Relaxed structures: P63/mmc TaS2(0001) on Fm-3m ScAs(100)

5 cells of TaS2(0001) on 3 of ScAs(100), with [1-100] along [001]; the film is strained by −1.2% and −4.9% in the plane and +2.5% along its normal. The learned potential PET-MAD placed the film on the substrate, for up to three pairs of terminations. DFT then relaxed up to 6 Å on each side of the interface, with the rest of the substrate held and the rest of the film rigid, and the same atoms of each slab alone.

The interface (15 As, 20 S, 15 Sc and 10 Ta atoms), relaxed in r2SCAN+rVV10:
60
Lattice="3.868 3.868 0 -7.7361 3.868 0 0 0 38.4" pbc="T T F"
As -1.932 1.936 7.597
As 1.936 1.936 7.597
As -1.932 5.804 7.597
Sc -0.002 0.005 7.777
Sc -3.87 3.873 7.777
Sc -0.002 3.873 7.777
As -0.001 0.001 10.416
Sc -1.934 1.936 10.395
Sc 1.934 1.936 10.395
As -3.869 3.869 10.416
As -0.001 3.869 10.416
Sc -1.934 5.804 10.395
Sc 0 0 13.134
As -1.934 1.934 13.134
As 1.934 1.934 13.134
Sc -3.868 3.868 13.134
Sc 0 3.868 13.134
As -1.934 5.802 13.134
Sc -1.937 1.928 15.861
Sc 1.929 1.931 15.864
As -3.869 3.869 15.858
As -0.001 3.862 15.874
As 3.862 3.865 15.883
Sc -1.935 5.803 15.858
As -1.946 5.79 18.54
As -1.953 1.933 18.582
Sc -3.879 3.847 18.614
Sc -0.05 3.892 18.637
As -5.812 5.783 18.603
Sc -3.853 7.691 18.656
S -3.829 3.783 21.365
S -0.68 4.502 21.397
S -3.105 6.929 21.414
S -1.475 1.433 21.547
S 1.578 2.256 21.567
Ta -3.318 1.984 23.018
Ta -5.616 4.285 23.035
Ta -2.498 5.103 22.955
Ta -0.202 2.738 23.123
Ta 2.887 3.532 23.139
S -3.793 3.802 24.564
S -0.76 4.587 24.605
S -3.016 6.837 24.621
S -1.551 1.463 24.688
S 1.586 2.192 24.695
S 0.228 0.911 27.578
S -2.092 3.232 27.578
S 1.002 4.006 27.578
S -4.413 5.553 27.578
S -1.319 6.327 27.578
Ta -3.394 1.931 29.157
Ta -0.3 2.705 29.157
Ta 2.795 3.479 29.157
Ta -5.715 4.252 29.157
Ta -2.62 5.026 29.157
S 0.227 0.912 30.748
S -2.093 3.233 30.748
S 1.001 4.007 30.748
S -4.414 5.554 30.748
S -1.32 6.327 30.748

The strained slab of P63/mmc TaS2(0001) alone (20 S and 10 Ta atoms), relaxed in r2SCAN+rVV10:
30
Lattice="3.868 3.868 0 -7.7361 3.868 0 0 0 22.4" pbc="T T F"
S -1.545 1.409 6.538
S 1.549 2.183 6.537
S -3.866 3.73 6.538
S -0.771 4.504 6.538
S -3.093 6.826 6.538
Ta -3.339 1.935 8.129
Ta -0.245 2.71 8.129
Ta 2.849 3.482 8.128
Ta -5.66 4.257 8.128
Ta -2.567 5.03 8.129
S -1.544 1.411 9.708
S 1.551 2.184 9.708
S -3.865 3.731 9.708
S -0.769 4.505 9.709
S -3.09 6.827 9.708
S 0.249 0.88 12.694
S -2.072 3.201 12.694
S 1.022 3.974 12.694
S -4.393 5.522 12.694
S -1.298 6.295 12.694
Ta -3.374 1.9 14.273
Ta -0.279 2.674 14.273
Ta 2.815 3.447 14.273
Ta -5.694 4.221 14.273
Ta -2.6 4.995 14.273
S 0.248 0.881 15.863
S -2.073 3.202 15.863
S 1.022 3.975 15.863
S -4.394 5.522 15.863
S -1.299 6.296 15.863
